Relaxed surfaces of BaO (Fm-3m)

Miller indices refer to the conventional cell with roughly a = 5.6 Å. A slab's termination, or an adsorbate's site, needn't be the most stable one. Unless it was free, the lattice is the bulk crystal's, which may come from another functional.

A (100) slab (3 Ba and 3 O atoms), relaxed in RPBE:
6
Lattice="3.9885 0 0 0 3.9885 0 0 0 21.4406" pbc="T T F"
Ba 0 0 7.955
O 1.994 1.994 8.048
O 0 0 10.72
Ba 1.994 1.994 10.72
O 1.994 1.994 13.392
Ba 0 0 13.485

A (100) slab with H added as an adsorbate (12 Ba, 1 H and 12 O atoms), relaxed in RPBE with the first 16 atoms held:
25
Lattice="7.977 0 0 0 7.977 0 0 0 21.4406" pbc="T T F"
Ba 0 0 6.705
Ba 3.989 0 6.705
Ba 0 3.989 6.705
Ba 3.989 3.989 6.705
O 1.994 1.994 6.798
O 5.983 1.994 6.798
O 1.994 5.983 6.798
O 5.983 5.983 6.798
O 0 0 9.47
O 3.989 0 9.47
Ba 1.994 1.994 9.47
Ba 5.983 1.994 9.47
O 0 3.989 9.47
O 3.989 3.989 9.47
Ba 1.994 5.983 9.47
Ba 5.983 5.983 9.47
O 5.675 1.987 12.12
O 1.683 5.991 12.118
O 5.955 5.98 12.185
O 1.944 1.996 12.302
Ba 4.125 4.011 12.33
Ba 7.944 4.129 12.337
Ba 4.114 7.943 12.328
Ba 7.934 7.85 12.334
H 1.937 1.992 13.288

A (100) slab with H added as an adsorbate (12 Ba, 1 H and 12 O atoms, net moment 0.8 μB), relaxed in RPBE with the first 16 atoms held:
25
Lattice="7.977 0 0 0 7.977 0 0 0 21.4406" pbc="T T F"
Ba 0 0 6.705
Ba 3.989 0 6.705
Ba 0 3.989 6.705
Ba 3.989 3.989 6.705
O 1.994 1.994 6.798
O 5.983 1.994 6.798
O 1.994 5.983 6.798
O 5.983 5.983 6.798
O 0 0 9.47
O 3.989 0 9.47
Ba 1.994 1.994 9.47
Ba 5.983 1.994 9.47
O 0 3.989 9.47
O 3.989 3.989 9.47
Ba 1.994 5.983 9.47
Ba 5.983 5.983 9.47
O 5.702 1.831 12.129
O 1.719 6.163 12.129
O 1.96 2.036 12.226
O 5.966 5.932 12.205
Ba 7.813 0.05 12.315
Ba 3.975 7.791 12.317
Ba 4.265 3.851 12.369
Ba 0.113 4.297 12.391
H 1.959 2.048 13.214

A (100) slab (12 Ba and 12 O atoms), relaxed in RPBE with the first 16 atoms held:
24
Lattice="7.977 0 0 0 7.977 0 0 0 21.4406" pbc="T T F"
Ba 0 0 6.705
Ba 3.989 0 6.705
Ba 0 3.989 6.705
Ba 3.989 3.989 6.705
O 1.994 1.994 6.798
O 5.983 1.994 6.798
O 1.994 5.983 6.798
O 5.983 5.983 6.798
O 0 0 9.47
O 3.989 0 9.47
Ba 1.994 1.994 9.47
Ba 5.983 1.994 9.47
O 0 3.989 9.47
O 3.989 3.989 9.47
Ba 1.994 5.983 9.47
Ba 5.983 5.983 9.47
O 1.794 2.002 12.145
O 5.775 1.984 12.145
O 1.788 5.99 12.145
O 5.782 5.976 12.145
Ba 0.043 0.014 12.239
Ba 0.042 4.003 12.244
Ba 4.031 3.977 12.243
Ba 4.032 7.965 12.239

A (100) slab with CO added as an adsorbate (12 Ba, 1 C and 13 O atoms), relaxed in RPBE with the first 16 atoms held:
26
Lattice="7.977 0 0 0 7.977 0 0 0 21.4406" pbc="T T F"
Ba 0 0 6.705
Ba 3.989 0 6.705
Ba 0 3.989 6.705
Ba 3.989 3.989 6.705
O 1.994 1.994 6.798
O 5.983 1.994 6.798
O 1.994 5.983 6.798
O 5.983 5.983 6.798
O 0 0 9.47
O 3.989 0 9.47
Ba 1.994 1.994 9.47
Ba 5.983 1.994 9.47
O 0 3.989 9.47
O 3.989 3.989 9.47
Ba 1.994 5.983 9.47
Ba 5.983 5.983 9.47
O 2.137 6.246 12.099
O 5.842 2.281 12.158
O 6.029 6.051 12.157
Ba 4.002 0.123 12.348
O 1.952 2.019 12.256
Ba 3.816 3.991 12.342
Ba 7.883 3.753 12.397
Ba 0.289 7.855 12.425
C 5.859 6.057 13.531
O 6.941 5.858 14.178

A (100) slab with CO added as an adsorbate (12 Ba, 1 C and 13 O atoms), relaxed in RPBE with the first 16 atoms held:
26
Lattice="7.977 0 0 0 7.977 0 0 0 21.4406" pbc="T T F"
Ba 0 0 6.705
Ba 3.989 0 6.705
Ba 0 3.989 6.705
Ba 3.989 3.989 6.705
O 1.994 1.994 6.798
O 5.983 1.994 6.798
O 1.994 5.983 6.798
O 5.983 5.983 6.798
O 0 0 9.47
O 3.989 0 9.47
Ba 1.994 1.994 9.47
Ba 5.983 1.994 9.47
O 0 3.989 9.47
O 3.989 3.989 9.47
Ba 1.994 5.983 9.47
Ba 5.983 5.983 9.47
O 2.137 6.215 12.1
O 1.933 2.017 12.159
O 5.853 2.232 12.165
O 6.022 5.994 12.258
Ba 4.151 7.972 12.342
Ba 7.711 3.913 12.405
Ba 3.932 4.158 12.384
Ba 0.154 7.708 12.39
C 1.954 1.849 13.534
O 1.959 2.947 14.182
